Computed properties of BaSr5Au4Zn4As8 (C2/m)

This crystal was modelled from Ba3Au2Zn2As4 (P-3m1; itself a constructed crystal) by replacing 83.3% of the Ba by Sr in an ordered pattern.

How was it computed?
The geometry is from PBEsol (VASP, 520 eV cutoff) under symmetry constraints. Values from the machine-learned potential PET-MAD-S 1.6+D3(BJ) follow a separate relaxation.

Computing times, on virtual CPUs of a shared Intel Xeon server
Method | k-points | One run
PBEsol (VASP) | 5×5×5 | 5 min on 16 CPUs
HSE06 (VASP) | 3×3×3 | 67 min on 16 CPUs
PET-MAD-S 1.6+D3(BJ) | n/a | under 1 s on 1 CPU
One run is the wall time to compute the 22-atom cell from scratch, at fixed geometry with those k-points, plus any analysis of its bands, orbitals and charges, which differs between methods.

Where are the atoms?
Monoclinic, C2/m (No. 12), with a = 32.228 Å, b = 4.389 Å, c = 7.594 Å, β = 103.6°
Zn 4i (0.2799, 0, 0.614), 4i (0.7799, 0, 0.114)
As 4i (0.1985, 0, 0.531), 4i (0.6987, 0, 0.032), 4i (0.5695, 0, 0.234), 4i (0.0705, 0, 0.738)
Sr 2a (0, 0, 0), 4i (0.1387, 0, 0.138), 4i (0.3612, 0, 0.361)
Ba 2d (0, 1/2, 1/2)
Au 4i (0.0725, 0, 0.404), 4i (0.4281, 0, 0.094)

What does the calculation predict?
Formation energy (eV/atom): PBEsol gives −0.786, PET-MAD-S 1.6+D3(BJ) gives −0.932
Volume per atom (Å³): PBEsol gives 23.73, PET-MAD-S 1.6+D3(BJ) gives 23.86
Bulk modulus (GPa): PET-MAD-S 1.6+D3(BJ) gives 59

It has no band gap in PBEsol.

What is known of its stability?
At 0 K, PET-MAD-S 1.6+D3(BJ) finds no imaginary vibration in a supercell of 44 atoms.